Relaxed surfaces of YAu3 (Pmmn)

Miller indices refer to the conventional cell with roughly a = 6.1 Å, b = 5.0 Å, c = 5.1 Å. A slab's termination, or an adsorbate's site, needn't be the most stable one. Unless it was free, the lattice is the bulk crystal's, which may come from another functional.

A (201) slab with O added as an adsorbate (18 Au, 1 O and 6 Y atoms), relaxed in r2SCAN with the first 12 atoms held:
25
Lattice="5.0171 0 0 0 11.9418 0 0 0 21.5372" pbc="T T F"
Au 2.509 8.697 6.509
Au 2.509 2.821 6.594
Au 2.509 5.704 6.575
Y 2.509 11.729 6.611
Au 0 4.2 7.09
Au 0 10.217 7.079
Au 0 1.293 7.153
Y 0 7.179 7.253
Au 2.509 10.147 9.112
Au 2.509 1.184 9.188
Y 2.509 4.242 9.175
Au 2.509 7.245 9.178
Y 0 11.59 9.815
Au 0 8.549 9.918
Au 0 2.757 9.962
Au 0 5.703 9.998
Au 2.509 5.632 11.694
Y 2.509 8.723 11.805
Au 2.509 2.644 11.902
Au 2.509 11.678 11.919
Au 0 1.126 12.347
Au 0 10.277 12.522
Y 0 4.368 12.746
Au 0 7.682 13.113
O 0 5.872 14.029

A (201) slab with O added as an adsorbate (18 Au, 1 O and 6 Y atoms), relaxed in r2SCAN with the first 12 atoms held:
25
Lattice="5.0171 0 0 0 11.9418 0 0 0 21.5372" pbc="T T F"
Au 2.509 8.697 6.509
Au 2.509 2.821 6.594
Au 2.509 5.704 6.575
Y 2.509 11.729 6.611
Au 0 4.2 7.09
Au 0 10.217 7.079
Au 0 1.293 7.153
Y 0 7.179 7.253
Au 2.509 10.147 9.112
Au 2.509 1.184 9.188
Y 2.509 4.242 9.175
Au 2.509 7.245 9.178
Au 5.004 2.77 9.82
Y 5.012 11.631 9.796
Au 0.013 8.641 9.867
Au 0.038 5.784 9.986
Au 2.546 2.597 11.845
Au 2.602 11.695 11.842
Au 2.565 5.519 11.939
Y 2.44 8.62 11.949
Au 0.119 1.101 12.377
Y 0.031 4.022 12.456
Au 4.879 10.284 12.462
Au 4.894 6.892 12.669
O 1.009 8.648 13.377

A (201) slab (18 Au and 6 Y atoms), relaxed in r2SCAN with the first 12 atoms held:
24
Lattice="5.0171 0 0 0 11.9418 0 0 0 21.5372" pbc="T T F"
Au 2.509 8.697 6.509
Au 2.509 2.821 6.594
Au 2.509 5.704 6.575
Y 2.509 11.729 6.611
Au 0 4.2 7.09
Au 0 10.217 7.079
Au 0 1.293 7.153
Y 0 7.179 7.253
Au 2.509 10.147 9.112
Au 2.509 1.184 9.188
Y 2.509 4.242 9.175
Au 2.509 7.245 9.178
Au 0 2.738 9.877
Au 0 5.716 9.937
Au 0 8.611 9.861
Y 0 11.61 9.861
Y 2.509 8.706 11.785
Au 2.509 2.647 11.92
Au 2.509 5.663 11.935
Au 2.509 11.684 11.957
Au 0 1.108 12.429
Y 0 4.158 12.449
Au 0 7.189 12.539
Au 0 10.164 12.472
